Relaxed surfaces of FeNi2Ge3 (Pnma)

Miller indices refer to the conventional cell with roughly a = 16.1 Å, b = 3.4 Å, c = 5.9 Å. A slab's termination, or an adsorbate's site, needn't be the most stable one. Unless it was free, the lattice is the bulk crystal's, which may come from another functional.

A (301) slab (16 Fe, 48 Ge and 32 Ni atoms), relaxed in r2SCAN:
96
Lattice="3.3919 0 0 0 23.9692 0 0 0 29.1776" pbc="T T F"
Ge 0.848 18.847 6.985
Ge 0.848 10.712 7.129
Ge 0.848 2.585 7.161
Ge 0.848 7.503 7.513
Ge 0.848 15.222 7.721
Fe 2.544 17.137 7.717
Ge 0.848 23.303 7.666
Ni 2.544 0.985 7.937
Fe 0.848 5.098 7.921
Ni 2.544 9.087 7.928
Ni 0.848 20.974 8.045
Ni 0.848 12.905 8.07
Fe 2.544 6.51 9.131
Ni 2.544 22.618 9.331
Ni 2.544 14.572 9.358
Fe 0.848 18.444 9.367
Ni 0.848 2.507 9.523
Ni 0.848 10.541 9.502
Ge 2.544 12.218 9.507
Ge 2.544 20.253 9.486
Ge 2.544 4.161 9.574
Ge 2.544 0.919 10.223
Ge 2.544 8.912 10.206
Ge 2.544 16.868 10.173
Ge 0.848 6.808 10.99
Ge 0.848 14.807 11.023
Ge 0.848 22.809 11.003
Ge 0.848 3.532 11.739
Ge 0.848 11.574 11.701
Ge 0.848 19.497 11.699
Ni 2.544 5.22 11.821
Ni 2.544 13.244 11.804
Fe 2.544 21.225 11.799
Ni 0.848 1.193 11.877
Fe 0.848 9.203 11.93
Ni 0.848 17.154 11.852
Fe 2.544 10.848 13.311
Ni 2.544 2.936 13.361
Ni 0.848 6.834 13.379
Ni 0.848 14.901 13.369
Ni 2.544 18.887 13.376
Fe 0.848 22.819 13.36
Ge 2.544 0.579 13.533
Ge 2.544 8.503 13.541
Ge 2.544 16.568 13.487
Ge 2.544 13.264 14.147
Ge 2.544 5.271 14.155
Ge 2.544 21.255 14.151
Ge 0.848 3.169 15.026
Ge 0.848 11.16 15.03
Ge 0.848 19.154 15.022
Ge 0.848 15.922 15.636
Ge 0.848 23.845 15.644
Ge 0.848 7.856 15.691
Fe 2.544 1.605 15.817
Ni 0.848 5.537 15.801
Ni 2.544 9.523 15.808
Ni 2.544 17.59 15.798
Ni 0.848 21.489 15.816
Fe 0.848 13.576 15.866
Fe 2.544 15.221 17.247
Ni 2.544 7.27 17.325
Ni 2.544 23.231 17.3
Fe 0.848 3.2 17.378
Ni 0.848 11.181 17.373
Ni 0.848 19.205 17.356
Ge 2.544 20.892 17.438
Ge 2.544 4.928 17.478
Ge 2.544 12.85 17.476
Ge 2.544 1.615 18.174
Ge 2.544 9.617 18.154
Ge 2.544 17.616 18.187
Ge 0.848 7.556 19.004
Ge 0.848 15.512 18.971
Ge 0.848 23.505 18.954
Ge 0.848 20.263 19.603
Ge 0.848 4.172 19.691
Ge 0.848 12.206 19.67
Ni 2.544 13.884 19.675
Ni 2.544 21.917 19.654
Ni 0.848 1.806 19.846
Fe 2.544 5.98 19.81
Ni 0.848 9.852 19.819
Fe 0.848 17.914 20.046
Ni 2.544 3.45 21.132
Ni 2.544 11.519 21.107
Ni 0.848 15.338 21.249
Ni 0.848 23.439 21.24
Fe 2.544 19.326 21.256
Ge 2.544 1.121 21.511
Fe 0.848 7.288 21.461
Ge 2.544 9.202 21.456
Ge 2.544 16.921 21.664
Ge 2.544 13.712 22.048
Ge 2.544 21.839 22.016
Ge 2.544 5.578 22.192

A (001) slab (16 Fe, 48 Ge and 32 Ni atoms), relaxed in r2SCAN:
96
Lattice="3.3919 0 0 0 32.1336 0 0 0 25.0747" pbc="T T F"
Ge 0.848 14.866 7.06
Ge 0.848 30.933 7.06
Ge 0.848 4.372 7.215
Ge 0.848 9.759 7.152
Ge 0.848 20.439 7.215
Ge 0.848 25.825 7.152
Fe 2.544 8.113 7.759
Fe 2.544 24.18 7.759
Ni 2.544 2.85 7.93
Ni 2.544 13.43 7.859
Ni 2.544 18.917 7.93
Ni 2.544 29.497 7.859
Fe 2.544 0.054 8.245
Fe 2.544 16.121 8.245
Ni 2.544 5.381 8.498
Ni 2.544 10.715 8.458
Ni 2.544 21.447 8.498
Ni 2.544 26.782 8.458
Ge 0.848 12.332 8.997
Ge 0.848 28.399 8.997
Ge 0.848 1.685 9.054
Ge 0.848 6.942 9.104
Ge 0.848 17.752 9.054
Ge 0.848 23.009 9.104
Ge 2.544 14.472 10.018
Ge 2.544 30.539 10.018
Ge 2.544 3.73 10.129
Ge 2.544 9.082 10.089
Ge 2.544 19.796 10.129
Ge 2.544 25.149 10.089
Fe 0.848 0.004 10.687
Ni 0.848 10.742 10.725
Fe 0.848 16.071 10.687
Ni 0.848 26.809 10.725
Ni 0.848 5.282 10.812
Ni 0.848 21.349 10.812
Ni 0.848 13.364 11.307
Ni 0.848 29.431 11.307
Ni 0.848 2.653 11.384
Fe 0.848 7.982 11.389
Ni 0.848 18.72 11.384
Fe 0.848 24.049 11.389
Ge 2.544 11.801 12.006
Ge 2.544 27.868 12.006
Ge 2.544 1.029 12.101
Ge 2.544 6.359 12.095
Ge 2.544 17.096 12.101
Ge 2.544 22.426 12.095
Ge 0.848 9.71 12.98
Ge 0.848 15.04 12.973
Ge 0.848 25.776 12.98
Ge 0.848 31.107 12.973
Ge 0.848 4.268 13.068
Ge 0.848 20.335 13.068
Fe 2.544 8.087 13.686
Ni 2.544 13.416 13.691
Fe 2.544 24.154 13.686
Ni 2.544 29.482 13.691
Ni 2.544 2.705 13.768
Ni 2.544 18.772 13.768
Ni 2.544 5.327 14.349
Ni 2.544 10.787 14.262
Ni 2.544 21.394 14.349
Ni 2.544 26.854 14.262
Fe 2.544 -0.002 14.388
Fe 2.544 16.065 14.388
Ge 0.848 12.34 14.946
Ge 0.848 28.406 14.946
Ge 0.848 6.987 14.986
Ge 0.848 23.054 14.986
Ge 0.848 1.597 15.056
Ge 0.848 17.664 15.056
Ge 2.544 9.127 15.97
Ge 2.544 14.384 16.02
Ge 2.544 25.194 15.97
Ge 2.544 30.451 16.02
Ge 2.544 3.737 16.078
Ge 2.544 19.804 16.078
Ni 0.848 5.354 16.617
Ni 0.848 10.689 16.577
Ni 0.848 21.421 16.617
Ni 0.848 26.755 16.577
Fe 0.848 16.015 16.83
Fe 0.848 32.082 16.83
Ni 0.848 13.219 17.145
Ni 0.848 29.286 17.145
Ni 0.848 2.639 17.216
Ni 0.848 18.706 17.216
Fe 0.848 7.956 17.316
Fe 0.848 24.023 17.316
Ge 2.544 6.311 17.922
Ge 2.544 11.697 17.86
Ge 2.544 22.377 17.922
Ge 2.544 27.764 17.86
Ge 2.544 1.203 18.015
Ge 2.544 17.27 18.015

A (101) slab (8 Fe, 24 Ge and 16 Ni atoms, net moment 1 μB), relaxed in r2SCAN with the first 18 atoms held:
48
Lattice="3.3919 0 0 0 17.1263 0 0 0 25.5197" pbc="T T F"
Ge 0.848 9.351 10.795
Ge 2.544 5.941 11.052
Ni 0.848 2.157 11.695
Ni 2.544 10.77 11.669
Ge 0.848 12.563 11.764
Ge 2.544 14.827 11.919
Ni 2.544 8.107 11.988
Ni 0.848 16.621 12.014
Ge 0.848 4.323 12.632
Ge 2.544 0.913 12.888
Fe 2.544 5.791 13.547
Ge 0.848 7.54 13.587
Fe 0.848 14.306 13.568
Ge 2.544 9.807 13.788
Ni 2.544 3.024 13.871
Ni 0.848 11.53 13.886
Ge 0.848 16.445 14.509
Ge 2.544 12.998 14.735
Ge 0.848 2.297 7.358
Ge 0.848 5.723 7.912
Fe 2.544 3.893 8.043
Ge 2.544 7.801 8.183
Ni 2.544 1.101 8.418
Ni 0.848 9.453 8.449
Fe 0.848 12.432 8.367
Ge 0.848 14.733 8.761
Ge 2.544 10.879 9.14
Ge 0.848 0.43 9.881
Ni 0.848 7.217 9.862
Ni 2.544 15.873 9.876
Fe 0.848 4.474 9.989
Fe 2.544 13.142 9.961
Ge 2.544 2.715 10.169
Ni 2.544 0.763 15.349
Ge 0.848 2.467 15.393
Ni 0.848 9.262 15.373
Ge 2.544 4.738 15.658
Fe 0.848 6.518 15.751
Fe 2.544 15.163 15.77
Ge 0.848 11.401 16.381
Ge 2.544 7.975 16.614
Ni 0.848 4.069 17.132
Ni 2.544 12.818 17.111
Ni 2.544 10.139 17.213
Ge 0.848 14.448 17.333
Ni 0.848 1.475 17.451
Ge 2.544 16.922 17.524
Ge 2.544 2.881 18.297
